Relaxed structures from a DFT study of an N vacancy near the interface of pseudomorphic Al0.25Ga0.75N on GaN(0001)

They can include metastable forms and reference structures, such as a clean host or a free molecule. Learned potentials proposed many of the starting structures, and made any amorphous part.

A periodic cell (Al20Ga140N159, charge +1), relaxed in r2SCAN:
319
Lattice="12.7344 0 0 0 11.0283 0 0 0 25.7721" pbc="T T T"
N -0.001 1.84 0.713
N 3.182 1.838 0.665
N 6.366 1.84 0.711
N 9.55 1.838 0.665
N 1.589 4.594 0.713
N 4.775 4.594 0.711
N 7.957 4.594 0.711
N 11.143 4.594 0.713
N -0.001 7.352 0.666
N 3.182 7.354 0.711
N 6.366 7.352 0.666
N 9.55 7.354 0.711
N 1.592 10.109 0.711
N 4.772 10.108 0.711
N 7.96 10.108 0.711
N 11.14 10.109 0.711
Ga 1.596 0.922 1.342
Ga 4.769 0.922 1.34
Ga 7.963 0.922 1.34
Ga 11.136 0.922 1.342
Ga 3.183 3.67 1.342
Ga 9.549 3.67 1.341
Ga 1.585 6.437 1.342
Ga 4.779 6.436 1.34
Ga 7.952 6.436 1.34
Ga 11.146 6.437 1.342
Ga 6.366 9.184 1.34
Ga 12.733 9.184 1.341
Ga 6.366 3.676 1.352
Ga 12.733 3.676 1.354
Ga 3.182 9.19 1.352
Ga 9.549 9.19 1.352
N 1.592 0.92 3.295
N 4.772 0.92 3.293
N 7.96 0.92 3.293
N 11.139 0.92 3.295
N 3.182 3.674 3.295
N 6.366 3.676 3.301
N 9.55 3.674 3.295
N 12.733 3.676 3.303
N 1.588 6.434 3.295
N 4.776 6.434 3.293
N 7.956 6.434 3.293
N 11.143 6.434 3.295
N 3.182 9.19 3.301
N 6.366 9.188 3.293
N 9.55 9.19 3.301
N 12.733 9.188 3.294
Ga -0.001 1.837 3.934
Ga 3.183 1.838 3.937
Ga 6.366 1.837 3.932
Ga 9.549 1.838 3.937
Ga 1.591 4.596 3.934
Ga 4.774 4.596 3.933
Ga 7.959 4.596 3.933
Ga 11.14 4.596 3.934
Ga -0.001 7.352 3.937
Ga 3.183 7.351 3.933
Ga 6.366 7.352 3.935
Ga 9.549 7.351 3.933
Ga 1.59 10.11 3.933
Ga 4.775 10.11 3.932
Ga 7.957 10.11 3.932
Ga 11.142 10.11 3.933
N -0.001 1.838 5.889
N 3.182 1.838 5.89
N 6.366 1.838 5.887
N 9.55 1.838 5.89
N 1.591 4.595 5.889
N 4.774 4.595 5.888
N 7.958 4.595 5.888
N 11.141 4.595 5.889
N -0.001 7.352 5.891
N 3.182 7.352 5.888
N 6.366 7.352 5.889
N 9.55 7.352 5.888
N 1.59 10.11 5.888
N 4.774 10.109 5.887
N 7.958 10.109 5.887
N 11.142 10.11 5.888
Ga 1.59 0.919 6.524
Ga 4.775 0.918 6.523
Ga 7.957 0.918 6.523
Ga 11.142 0.919 6.524
Ga 3.182 3.676 6.524
Ga 6.366 3.676 6.523
Ga 9.549 3.676 6.524
Ga 12.733 3.676 6.524
Ga 1.591 6.433 6.524
Ga 4.774 6.433 6.523
Ga 7.958 6.433 6.523
Ga 11.141 6.433 6.524
Ga -0.001 9.191 6.523
Ga 3.183 9.19 6.523
Ga 6.366 9.19 6.522
Ga 9.549 9.19 6.523
N 1.59 0.919 8.481
N 4.774 0.919 8.479
N 7.957 0.919 8.479
N 11.142 0.919 8.481
N 3.182 3.676 8.481
N 6.366 3.676 8.481
N 9.55 3.676 8.481
N 12.733 3.676 8.484
N 1.591 6.433 8.481
N 4.774 6.433 8.479
N 7.958 6.433 8.479
N 11.141 6.433 8.481
N -0.001 9.19 8.48
N 3.182 9.19 8.482
N 6.366 9.19 8.479
N 9.549 9.19 8.482
Ga -0.001 1.837 9.114
Ga 3.183 1.838 9.11
Ga 6.366 1.837 9.112
Ga 9.549 1.838 9.11
Ga 1.592 4.596 9.114
Ga 4.774 4.596 9.112
Ga 7.958 4.596 9.112
Ga 11.14 4.596 9.114
Ga -0.001 7.352 9.111
Ga 3.183 7.351 9.112
Ga 6.366 7.352 9.11
Ga 9.549 7.351 9.112
Ga 1.59 10.109 9.112
Ga 4.776 10.11 9.112
Ga 7.956 10.11 9.112
Ga 11.142 10.109 9.112
N -0.001 1.836 11.077
N 3.183 1.838 11.068
N 6.366 1.835 11.072
N 9.549 1.838 11.068
N 1.593 4.596 11.077
N 4.772 4.597 11.073
N 7.96 4.596 11.072
N 11.14 4.596 11.077
N 3.183 7.35 11.073
N 9.549 7.35 11.073
N -0.001 7.353 11.069
N 6.366 7.352 11.067
N 1.589 10.11 11.073
N 4.777 10.11 11.072
N 7.955 10.11 11.072
N 11.143 10.11 11.073
Ga 1.594 0.918 11.703
Ga 4.774 0.919 11.705
Ga 7.958 0.919 11.705
Ga 11.137 0.918 11.702
Ga -0.001 3.676 11.694
Ga 3.185 3.673 11.703
Ga 6.366 3.675 11.694
Ga 9.547 3.673 11.703
Ga 1.59 6.437 11.703
Ga 4.777 6.434 11.705
Ga 7.955 6.434 11.705
Ga 11.142 6.437 11.703
Ga -0.001 9.189 11.705
Ga 3.184 9.19 11.694
Ga 6.366 9.188 11.705
Ga 9.548 9.19 11.694
N 6.366 3.675 13.646
N 3.183 9.19 13.646
N 9.549 9.19 13.646
N 1.623 0.936 13.671
N 4.744 0.936 13.669
N 7.988 0.936 13.669
N 11.109 0.935 13.671
N 3.184 3.64 13.672
N 9.548 3.64 13.672
N 12.733 3.676 13.661
N 1.56 6.452 13.672
N 4.805 6.451 13.671
N 7.927 6.451 13.671
N 11.171 6.453 13.672
N 6.366 9.154 13.67
N 12.733 9.155 13.67
Ga -0.001 1.826 14.261
Al 3.186 1.836 14.267
Ga 6.366 1.837 14.281
Al 9.546 1.836 14.267
Ga 1.601 4.601 14.261
Ga 4.778 4.596 14.28
Ga 7.954 4.596 14.28
Ga 11.131 4.601 14.261
Al -0.001 7.354 14.267
Ga 3.186 7.355 14.28
Al 6.366 7.353 14.269
Ga 9.546 7.355 14.28
Ga 1.592 10.106 14.28
Ga 4.776 10.109 14.281
Ga 7.957 10.109 14.281
Ga 11.14 10.106 14.28
N 3.183 1.838 16.165
N 9.55 1.838 16.165
N 6.366 1.873 16.241
N 4.804 4.577 16.243
N 7.928 4.577 16.243
N -0.001 7.353 16.166
N 3.181 7.387 16.243
N 6.366 7.351 16.166
N 9.552 7.386 16.243
N 1.621 10.094 16.242
N 4.743 10.09 16.241
N 7.99 10.09 16.241
N 11.111 10.093 16.242
N -0.001 1.871 16.251
N 1.562 4.578 16.251
N 11.17 4.579 16.251
Al -0.001 3.676 16.687
Ga 1.607 0.918 16.84
Ga 4.772 0.919 16.842
Ga 7.96 0.919 16.842
Ga 11.125 0.918 16.84
Ga 3.192 3.663 16.84
Al 6.366 3.675 16.839
Ga 9.54 3.663 16.84
Ga 1.584 6.448 16.84
Ga 4.782 6.438 16.843
Ga 7.95 6.437 16.843
Ga 11.148 6.447 16.84
Ga -0.001 9.187 16.842
Al 3.183 9.191 16.839
Ga 6.366 9.183 16.843
Al 9.549 9.191 16.839
N 6.366 3.675 18.733
N 3.174 9.191 18.732
N 9.558 9.19 18.732
N 4.737 0.939 18.8
N 7.995 0.939 18.8
N 1.613 0.958 18.798
N 11.12 0.958 18.798
N 3.161 3.637 18.798
N 9.571 3.637 18.798
N 1.545 6.433 18.798
N 11.187 6.433 18.798
N 4.804 6.452 18.801
N 7.928 6.452 18.801
N 12.733 9.15 18.8
N 6.366 9.152 18.8
Al 3.184 1.837 19.411
Ga 6.366 1.841 19.41
Al 9.548 1.837 19.411
Ga -0.001 1.853 19.419
Ga 1.581 4.589 19.419
Ga 4.781 4.597 19.412
Ga 7.951 4.597 19.412
Ga 11.151 4.589 19.419
Al -0.001 7.353 19.411
Ga 3.185 7.357 19.412
Al 6.366 7.354 19.408
Ga 9.547 7.357 19.412
Ga 1.591 10.105 19.413
Ga 4.769 10.105 19.409
Ga 7.963 10.104 19.409
Ga 11.141 10.105 19.413
N 3.183 1.838 21.293
N 9.549 1.838 21.293
N -0.001 7.354 21.293
N 6.366 7.35 21.294
N -0.001 1.885 21.359
N 6.366 1.875 21.363
N 1.55 4.572 21.359
N 4.804 4.575 21.362
N 7.927 4.575 21.362
N 11.181 4.572 21.359
N 3.179 7.389 21.362
N 9.553 7.388 21.362
N 1.622 10.094 21.363
N 4.74 10.089 21.363
N 7.991 10.089 21.363
N 11.11 10.094 21.363
Ga 1.604 0.922 21.977
Ga 4.77 0.92 21.975
Ga 7.962 0.92 21.975
Ga 11.128 0.922 21.977
Ga 3.188 3.663 21.976
Al 6.366 3.674 21.973
Ga 9.544 3.663 21.976
Al 12.733 3.676 21.985
Ga 1.582 6.444 21.977
Ga 4.781 6.438 21.976
Ga 7.95 6.437 21.975
Ga 11.15 6.444 21.977
Al 3.183 9.191 21.974
Ga 6.366 9.181 21.974
Al 9.549 9.191 21.974
Ga 12.733 9.186 21.978
N 1.623 0.94 23.924
N 4.739 0.939 23.925
N 7.993 0.939 23.926
N 11.108 0.94 23.924
N 3.18 3.637 23.924
N 9.551 3.637 23.924
N 6.366 3.676 23.861
N 12.733 3.676 23.866
N 1.555 6.451 23.924
N 4.808 6.453 23.925
N 7.923 6.453 23.925
N 11.177 6.451 23.924
N 12.733 9.149 23.926
N 3.181 9.19 23.862
N 6.366 9.15 23.925
N 9.55 9.19 23.862
Al 3.183 1.838 24.544
Ga 6.366 1.843 24.535
Al 9.549 1.838 24.544
Ga 12.733 1.842 24.54
Ga 1.587 4.593 24.539
Ga 4.779 4.593 24.535
Ga 7.953 4.593 24.535
Ga 11.145 4.593 24.539
Al -0.001 7.352 24.544
Ga 3.183 7.357 24.535
Al 6.366 7.353 24.543
Ga 9.549 7.357 24.535
Ga 1.595 10.106 24.536
Ga 4.77 10.106 24.535
Ga 7.962 10.107 24.535
Ga 11.137 10.106 24.536

A periodic cell (Al20Ga140N159, charge +3), relaxed in HSE06:
319
Lattice="12.7344 0 0 0 11.0283 0 0 0 25.7721" pbc="T T T"
N -0.001 1.842 0.717
N 3.182 1.838 0.677
N 6.366 1.84 0.717
N 9.55 1.838 0.677
N 1.587 4.593 0.717
N 4.776 4.594 0.719
N 7.956 4.594 0.719
N 11.145 4.593 0.717
N -0.001 7.353 0.678
N 3.182 7.354 0.719
N 6.366 7.351 0.671
N 9.55 7.354 0.719
N 1.592 10.108 0.721
N 4.772 10.108 0.716
N 7.96 10.108 0.716
N 11.14 10.108 0.721
Ga 6.366 9.184 1.349
Ga 1.596 0.922 1.356
Ga 4.77 0.921 1.353
Ga 7.962 0.921 1.353
Ga 11.136 0.922 1.356
Ga 3.183 3.67 1.355
Ga 6.366 3.675 1.367
Ga 9.549 3.67 1.355
Ga 12.733 3.676 1.371
Ga 1.586 6.436 1.356
Ga 4.78 6.437 1.354
Ga 7.951 6.437 1.354
Ga 11.146 6.436 1.356
Ga -0.001 9.185 1.359
Ga 3.184 9.191 1.367
Ga 9.548 9.191 1.367
N 1.591 0.921 3.303
N 4.771 0.92 3.301
N 7.96 0.92 3.301
N 11.141 0.921 3.303
N 3.181 3.674 3.303
N 6.366 3.676 3.309
N 9.551 3.674 3.303
N 12.733 3.676 3.312
N 1.588 6.433 3.303
N 4.775 6.434 3.301
N 7.956 6.434 3.301
N 11.143 6.433 3.303
N 3.182 9.19 3.309
N 6.366 9.188 3.297
N 9.55 9.19 3.309
N 12.733 9.188 3.305
Ga -0.001 1.837 3.945
Ga 3.182 1.838 3.946
Ga 6.366 1.837 3.939
Ga 9.55 1.838 3.946
Ga 1.591 4.595 3.945
Ga 4.773 4.595 3.941
Ga 7.959 4.595 3.941
Ga 11.141 4.595 3.945
Ga -0.001 7.351 3.947
Ga 3.182 7.351 3.941
Ga 6.366 7.353 3.941
Ga 9.55 7.351 3.941
Ga 1.59 10.111 3.942
Ga 4.776 10.109 3.939
Ga 7.956 10.109 3.939
Ga 11.142 10.111 3.942
N -0.001 1.84 5.9
N 3.181 1.839 5.9
N 6.366 1.837 5.892
N 9.551 1.839 5.9
N 1.589 4.594 5.9
N 4.772 4.594 5.895
N 7.96 4.594 5.895
N 11.143 4.594 5.9
N -0.001 7.35 5.901
N 3.181 7.351 5.895
N 6.366 7.352 5.892
N 9.552 7.351 5.895
N 1.59 10.111 5.896
N 4.775 10.109 5.891
N 7.957 10.109 5.891
N 11.142 10.111 5.896
Ga 1.589 0.92 6.53
Ga 4.775 0.918 6.522
Ga 7.957 0.918 6.522
Ga 11.143 0.92 6.53
Ga 3.181 3.677 6.529
Ga 6.366 3.675 6.521
Ga 9.55 3.677 6.529
Ga 12.733 3.676 6.533
Ga 1.591 6.431 6.53
Ga 4.775 6.433 6.522
Ga 7.957 6.433 6.522
Ga 11.14 6.431 6.53
Ga -0.001 9.191 6.523
Ga 3.183 9.191 6.522
Ga 6.366 9.19 6.522
Ga 9.549 9.191 6.522
N 1.586 0.921 8.494
N 4.775 0.918 8.48
N 7.957 0.918 8.48
N 11.145 0.921 8.494
N 3.179 3.679 8.493
N 6.366 3.675 8.482
N 9.553 3.679 8.493
N 12.733 3.676 8.503
N 1.591 6.428 8.494
N 4.775 6.434 8.48
N 7.956 6.434 8.48
N 11.14 6.428 8.494
N 3.183 9.191 8.483
N 6.366 9.191 8.48
N 9.549 9.191 8.483
N 12.733 9.19 8.481
Ga -0.001 1.84 9.122
Ga 3.187 1.836 9.101
Ga 6.366 1.836 9.104
Ga 9.546 1.836 9.101
Ga 1.589 4.594 9.122
Ga 4.777 4.598 9.102
Ga 7.955 4.598 9.102
Ga 11.142 4.594 9.122
Ga -0.001 7.354 9.101
Ga 3.187 7.352 9.103
Ga 6.366 7.354 9.103
Ga 9.545 7.352 9.103
Ga 1.59 10.106 9.103
Ga 4.777 10.11 9.105
Ga 7.955 10.11 9.105
Ga 11.142 10.106 9.103
N -0.001 1.843 11.115
N 3.188 1.835 11.064
N 6.366 1.836 11.07
N 9.544 1.835 11.064
N 1.586 4.592 11.115
N 4.776 4.599 11.068
N 7.957 4.599 11.068
N 11.146 4.592 11.115
N -0.001 7.357 11.065
N 3.188 7.351 11.069
N 6.366 7.353 11.065
N 9.544 7.351 11.069
N 1.59 10.106 11.069
N 4.779 10.111 11.07
N 7.954 10.111 11.07
N 11.142 10.106 11.069
Ga 1.609 0.909 11.68
Ga 4.779 0.916 11.693
Ga 7.953 0.916 11.693
Ga 11.123 0.909 11.68
Ga 3.201 3.666 11.68
Ga 6.366 3.674 11.678
Ga 9.531 3.666 11.68
Ga 12.733 3.676 11.717
Ga 4.78 6.435 11.692
Ga 7.952 6.435 11.692
Ga 1.593 6.454 11.68
Ga 11.139 6.454 11.68
Ga -0.001 9.192 11.692
Ga 3.189 9.191 11.679
Ga 6.366 9.187 11.693
Ga 9.543 9.191 11.679
N 6.366 3.671 13.639
N 3.192 9.192 13.64
N 9.54 9.192 13.64
N 1.642 0.917 13.656
N 4.748 0.935 13.665
N 7.984 0.935 13.665
N 11.09 0.917 13.656
N 3.208 3.633 13.655
N 9.524 3.633 13.655
N 4.807 6.449 13.666
N 7.925 6.449 13.666
N 1.568 6.479 13.656
N 11.164 6.479 13.656
N 6.366 9.155 13.665
N 12.733 9.159 13.668
N 12.733 3.676 13.845
Ga -0.001 1.726 14.2
Ga 1.687 4.651 14.2
Ga 11.045 4.651 14.2
Al 3.196 1.831 14.253
Ga 6.366 1.836 14.267
Al 9.537 1.831 14.253
Ga 4.795 4.598 14.266
Ga 7.936 4.598 14.266
Al -0.001 7.362 14.252
Ga 3.202 7.368 14.266
Al 6.366 7.356 14.256
Ga 9.53 7.368 14.266
Ga 1.603 10.089 14.266
Ga 4.781 10.111 14.267
Ga 7.951 10.111 14.267
Ga 11.129 10.089 14.266
Al 12.733 3.676 16.054
N -0.001 1.842 16.214
N 3.18 1.839 16.162
N 9.552 1.839 16.162
N 6.366 1.871 16.235
N 1.587 4.593 16.214
N 4.805 4.577 16.236
N 7.927 4.577 16.236
N 11.145 4.594 16.214
N -0.001 7.349 16.163
N 3.184 7.387 16.237
N 6.366 7.353 16.161
N 9.548 7.387 16.237
N 1.621 10.09 16.238
N 4.746 10.094 16.234
N 7.986 10.095 16.234
N 11.111 10.089 16.238
Ga 1.605 0.918 16.807
Ga 4.774 0.919 16.83
Ga 7.958 0.919 16.83
Ga 11.127 0.918 16.807
Ga 3.19 3.664 16.806
Al 6.366 3.67 16.815
Ga 9.541 3.664 16.807
Ga 1.587 6.446 16.807
Ga 4.786 6.438 16.824
Ga 7.946 6.438 16.824
Ga 11.145 6.446 16.807
Ga -0.001 9.185 16.825
Al 3.191 9.193 16.816
Ga 6.366 9.184 16.83
Al 9.54 9.193 16.816
N 6.366 3.661 18.716
N 3.196 9.197 18.716
N 9.536 9.198 18.716
N 1.629 0.934 18.784
N 4.736 0.944 18.794
N 7.995 0.944 18.794
N 11.103 0.934 18.784
N 3.184 3.633 18.784
N 9.547 3.633 18.784
N 4.809 6.447 18.794
N 7.923 6.447 18.794
N 1.559 6.46 18.785
N 11.173 6.461 18.784
N 12.733 9.146 18.797
N 6.366 9.156 18.794
Al 3.194 1.831 19.42
Ga 6.366 1.834 19.409
Al 9.538 1.831 19.42
Ga 4.835 4.597 19.409
Ga 7.897 4.597 19.409
Al -0.001 7.356 19.42
Ga 3.23 7.403 19.409
Al 6.366 7.362 19.405
Ga 9.502 7.403 19.409
Ga 1.622 10.052 19.41
Ga 4.783 10.116 19.409
Ga 7.949 10.116 19.409
Ga 11.11 10.052 19.41
Ga -0.001 1.455 19.536
Ga 1.922 4.787 19.536
Ga 10.81 4.787 19.536
N 3.183 1.838 21.296
N 9.549 1.838 21.296
N 6.366 7.349 21.289
N -0.001 7.355 21.296
N -0.001 1.871 21.361
N 6.366 1.875 21.36
N 1.562 4.58 21.361
N 4.804 4.574 21.356
N 7.928 4.574 21.356
N 11.17 4.58 21.36
N 3.18 7.388 21.356
N 9.552 7.388 21.356
N 1.623 10.094 21.357
N 4.742 10.09 21.359
N 7.99 10.09 21.359
N 11.109 10.094 21.357
Ga 1.635 0.911 22.016
Ga 4.778 0.916 21.986
Ga 7.954 0.916 21.986
Ga 11.097 0.91 22.016
Ga 3.213 3.643 22.015
Ga 9.518 3.643 22.015
Al 6.366 3.67 21.987
Al 12.733 3.677 21.974
Ga 4.788 6.44 21.987
Ga 7.944 6.44 21.987
Ga 1.58 6.476 22.015
Ga 11.152 6.476 22.015
Ga -0.001 9.191 21.992
Al 3.191 9.193 21.987
Ga 6.366 9.179 21.982
Al 9.541 9.193 21.987
N 12.733 3.676 23.845
N 1.625 0.939 23.938
N 4.739 0.939 23.928
N 7.993 0.939 23.928
N 11.107 0.939 23.938
N 3.181 3.636 23.937
N 9.55 3.636 23.937
N 6.366 3.677 23.866
N 1.555 6.453 23.937
N 4.807 6.452 23.927
N 7.925 6.452 23.927
N 11.177 6.453 23.937
N 3.18 9.19 23.866
N 6.366 9.15 23.926
N 9.551 9.19 23.866
N 12.733 9.151 23.929
Ga 4.771 10.106 24.549
Ga 7.96 10.106 24.549
Ga -0.001 1.845 24.555
Al 3.188 1.835 24.567
Ga 6.366 1.843 24.55
Al 9.544 1.835 24.567
Ga 1.584 4.591 24.555
Ga 4.784 4.596 24.556
Ga 7.948 4.596 24.556
Ga 11.148 4.591 24.555
Al -0.001 7.356 24.568
Ga 3.189 7.36 24.556
Al 6.366 7.354 24.555
Ga 9.543 7.36 24.556
Ga 1.597 10.101 24.558
Ga 11.135 10.101 24.558

A periodic cell (Al20Ga140N159, charge +2, net moment 1 μB), relaxed in HSE06:
319
Lattice="12.7344 0 0 0 11.0283 0 0 0 25.7721" pbc="T T T"
N -0.001 1.841 0.715
N 3.182 1.838 0.672
N 6.366 1.84 0.714
N 9.55 1.838 0.672
N 1.588 4.594 0.715
N 4.776 4.594 0.715
N 7.956 4.594 0.715
N 11.144 4.594 0.715
N -0.001 7.352 0.673
N 3.182 7.354 0.715
N 6.366 7.352 0.669
N 9.55 7.354 0.715
N 1.592 10.108 0.716
N 4.772 10.108 0.713
N 7.96 10.108 0.713
N 11.14 10.108 0.716
Ga 1.596 0.922 1.348
Ga 4.77 0.921 1.346
Ga 7.962 0.921 1.346
Ga 11.136 0.922 1.348
Ga 3.183 3.67 1.348
Ga 9.549 3.67 1.348
Ga 1.586 6.436 1.348
Ga 4.78 6.436 1.346
Ga 7.952 6.436 1.346
Ga 11.146 6.436 1.348
Ga -0.001 9.185 1.349
Ga 6.366 9.184 1.344
Ga 6.366 3.675 1.359
Ga 12.733 3.676 1.363
Ga 3.183 9.19 1.359
Ga 9.549 9.19 1.359
N 1.592 0.92 3.299
N 4.772 0.92 3.297
N 7.96 0.92 3.297
N 11.14 0.92 3.299
N 3.182 3.674 3.298
N 6.366 3.676 3.305
N 9.55 3.674 3.298
N 12.733 3.676 3.307
N 1.588 6.433 3.298
N 4.776 6.434 3.297
N 7.956 6.434 3.297
N 11.143 6.433 3.298
N 3.182 9.19 3.305
N 6.366 9.188 3.295
N 9.55 9.19 3.305
N 12.733 9.188 3.299
Ga -0.001 1.837 3.939
Ga 3.182 1.838 3.94
Ga 6.366 1.837 3.935
Ga 9.55 1.838 3.94
Ga 1.591 4.595 3.939
Ga 4.773 4.596 3.936
Ga 7.959 4.596 3.936
Ga 11.14 4.595 3.939
Ga -0.001 7.352 3.941
Ga 3.182 7.351 3.936
Ga 6.366 7.352 3.938
Ga 9.55 7.351 3.936
Ga 1.59 10.11 3.937
Ga 4.775 10.11 3.935
Ga 7.957 10.11 3.935
Ga 11.142 10.11 3.937
N -0.001 1.838 5.894
N 3.182 1.838 5.894
N 6.366 1.837 5.89
N 9.55 1.838 5.894
N 1.59 4.595 5.894
N 4.773 4.595 5.891
N 7.959 4.595 5.891
N 11.142 4.595 5.894
N -0.001 7.351 5.895
N 3.182 7.351 5.891
N 6.366 7.352 5.891
N 9.55 7.351 5.891
N 1.59 10.11 5.892
N 4.775 10.109 5.889
N 7.957 10.109 5.889
N 11.142 10.11 5.892
Ga 1.59 0.919 6.526
Ga 4.775 0.918 6.522
Ga 7.957 0.918 6.522
Ga 11.142 0.919 6.526
Ga 3.182 3.677 6.525
Ga 6.366 3.676 6.522
Ga 9.55 3.677 6.525
Ga 12.733 3.676 6.527
Ga 1.591 6.432 6.526
Ga 4.774 6.433 6.522
Ga 7.957 6.433 6.522
Ga 11.141 6.432 6.526
Ga -0.001 9.191 6.523
Ga 3.183 9.19 6.522
Ga 6.366 9.19 6.522
Ga 9.549 9.19 6.522
N 1.589 0.919 8.486
N 4.775 0.918 8.48
N 7.957 0.918 8.48
N 11.143 0.919 8.486
N 3.181 3.677 8.486
N 6.366 3.676 8.482
N 9.551 3.677 8.486
N 12.733 3.676 8.492
N 1.591 6.431 8.486
N 4.775 6.433 8.48
N 7.957 6.433 8.48
N 11.141 6.431 8.486
N 3.183 9.19 8.483
N 6.366 9.19 8.48
N 9.549 9.19 8.483
N 12.733 9.19 8.481
Ga -0.001 1.838 9.116
Ga 3.185 1.837 9.105
Ga 6.366 1.837 9.108
Ga 9.547 1.837 9.105
Ga 1.591 4.595 9.116
Ga 4.775 4.597 9.107
Ga 7.957 4.597 9.107
Ga 11.141 4.595 9.116
Ga -0.001 7.353 9.105
Ga 3.185 7.352 9.107
Ga 6.366 7.353 9.106
Ga 9.547 7.352 9.107
Ga 1.59 10.108 9.107
Ga 4.776 10.11 9.108
Ga 7.956 10.11 9.109
Ga 11.142 10.108 9.107
N -0.001 1.838 11.091
N 3.185 1.837 11.067
N 6.366 1.836 11.072
N 9.547 1.837 11.067
N 1.591 4.595 11.09
N 4.774 4.598 11.071
N 7.958 4.598 11.071
N 11.141 4.595 11.09
N -0.001 7.354 11.067
N 3.185 7.35 11.071
N 6.366 7.352 11.067
N 9.547 7.35 11.071
N 1.589 10.108 11.072
N 4.778 10.11 11.072
N 7.954 10.11 11.072
N 11.143 10.108 11.072
Ga 1.601 0.914 11.69
Ga 4.776 0.918 11.698
Ga 7.956 0.918 11.698
Ga 11.131 0.914 11.69
Ga 3.192 3.67 11.69
Ga 6.366 3.675 11.686
Ga 9.54 3.67 11.69
Ga 12.733 3.676 11.7
Ga 1.591 6.444 11.69
Ga 4.778 6.435 11.698
Ga 7.954 6.435 11.698
Ga 11.141 6.444 11.69
Ga -0.001 9.19 11.698
Ga 3.186 9.191 11.686
Ga 6.366 9.187 11.699
Ga 9.546 9.191 11.686
N 6.366 3.674 13.644
N 3.186 9.191 13.644
N 9.546 9.191 13.644
N 1.629 0.928 13.665
N 4.746 0.935 13.668
N 7.986 0.936 13.668
N 11.102 0.928 13.665
N 3.194 3.638 13.665
N 9.538 3.638 13.665
N 12.733 3.676 13.712
N 4.806 6.45 13.669
N 7.926 6.45 13.669
N 1.564 6.462 13.665
N 11.168 6.463 13.665
N 6.366 9.155 13.668
N 12.733 9.157 13.67
Ga -0.001 1.791 14.225
Ga 1.632 4.618 14.225
Ga 11.1 4.618 14.225
Al 3.19 1.834 14.258
Ga 6.366 1.838 14.274
Al 9.542 1.834 14.258
Ga 4.786 4.597 14.272
Ga 7.946 4.597 14.272
Al -0.001 7.358 14.258
Ga 3.193 7.361 14.272
Al 6.366 7.354 14.262
Ga 9.539 7.361 14.272
Ga 1.597 10.099 14.272
Ga 4.777 10.109 14.274
Ga 7.955 10.109 14.274
Ga 11.135 10.098 14.272
N 3.182 1.839 16.164
N 9.551 1.838 16.164
N -0.001 1.852 16.233
N 6.366 1.873 16.238
N 1.578 4.588 16.233
N 4.804 4.578 16.24
N 7.928 4.577 16.24
N 11.154 4.588 16.233
N -0.001 7.351 16.164
N 3.183 7.387 16.24
N 6.366 7.352 16.164
N 9.55 7.387 16.24
N 1.621 10.091 16.24
N 4.744 10.092 16.238
N 7.987 10.092 16.238
N 11.111 10.091 16.24
Al 12.733 3.676 16.403
Ga 1.611 0.915 16.825
Ga 4.774 0.919 16.836
Ga 7.959 0.919 16.836
Ga 11.12 0.915 16.825
Ga 3.197 3.661 16.824
Al 6.366 3.673 16.828
Ga 9.535 3.661 16.825
Ga 4.785 6.439 16.834
Ga 7.947 6.438 16.834
Ga 1.586 6.452 16.825
Ga 11.146 6.453 16.825
Ga -0.001 9.186 16.834
Al 3.188 9.192 16.828
Ga 6.366 9.183 16.837
Al 9.544 9.191 16.828
N 6.366 3.67 18.726
N 3.184 9.193 18.726
N 9.548 9.193 18.726
N 1.622 0.944 18.791
N 4.737 0.941 18.797
N 7.995 0.941 18.797
N 11.111 0.944 18.791
N 3.175 3.635 18.791
N 9.557 3.635 18.791
N 1.553 6.448 18.791
N 7.926 6.45 18.798
N 11.179 6.448 18.791
N 4.806 6.45 18.798
N 12.733 9.148 18.798
N 6.366 9.155 18.797
Al 3.19 1.833 19.416
Ga 6.366 1.839 19.41
Al 9.542 1.833 19.416
Ga 4.807 4.599 19.412
Ga 7.925 4.598 19.412
Al -0.001 7.355 19.416
Ga 3.207 7.379 19.412
Al 6.366 7.358 19.406
Ga 9.525 7.379 19.412
Ga 1.605 10.078 19.413
Ga 4.774 10.11 19.409
Ga 7.957 10.11 19.409
Ga 11.126 10.078 19.413
Ga -0.001 1.665 19.478
Ga 1.742 4.682 19.478
Ga 10.99 4.682 19.478
N 3.182 1.838 21.295
N 9.55 1.838 21.295
N -0.001 7.354 21.295
N 6.366 7.35 21.292
N -0.001 1.874 21.368
N 6.366 1.875 21.361
N 1.559 4.577 21.367
N 4.804 4.575 21.36
N 7.928 4.575 21.36
N 11.173 4.578 21.367
N 3.18 7.388 21.36
N 9.552 7.388 21.36
N 1.623 10.093 21.361
N 4.742 10.09 21.361
N 7.99 10.09 21.361
N 11.109 10.093 21.361
Ga 1.621 0.915 21.998
Ga 4.773 0.918 21.98
Ga 7.959 0.918 21.98
Ga 11.111 0.915 21.998
Ga 3.202 3.653 21.997
Al 6.366 3.672 21.98
Ga 9.53 3.653 21.997
Al 12.733 3.676 21.979
Ga 4.785 6.439 21.982
Ga 7.947 6.439 21.982
Ga 1.582 6.461 21.998
Ga 11.15 6.461 21.998
Al 3.187 9.192 21.981
Ga 6.366 9.18 21.978
Al 9.544 9.192 21.981
Ga 12.733 9.187 21.985
N 1.624 0.939 23.932
N 4.739 0.939 23.926
N 7.993 0.939 23.926
N 11.108 0.939 23.932
N 3.181 3.636 23.932
N 9.55 3.636 23.932
N 6.366 3.676 23.864
N 12.733 3.676 23.856
N 1.556 6.452 23.932
N 4.808 6.453 23.926
N 7.924 6.452 23.926
N 11.176 6.452 23.932
N 3.181 9.19 23.865
N 6.366 9.151 23.925
N 9.551 9.19 23.865
N 12.733 9.15 23.928
Ga -0.001 1.844 24.547
Ga 6.366 1.843 24.542
Ga 1.585 4.592 24.547
Ga 4.782 4.595 24.546
Ga 7.95 4.594 24.546
Ga 11.146 4.592 24.547
Ga 3.186 7.359 24.546
Al 6.366 7.353 24.549
Ga 9.546 7.359 24.546
Ga 1.596 10.103 24.547
Ga 4.771 10.106 24.541
Ga 7.961 10.106 24.541
Ga 11.136 10.103 24.547
Al 3.186 1.836 24.556
Al 9.546 1.836 24.556
Al -0.001 7.354 24.557
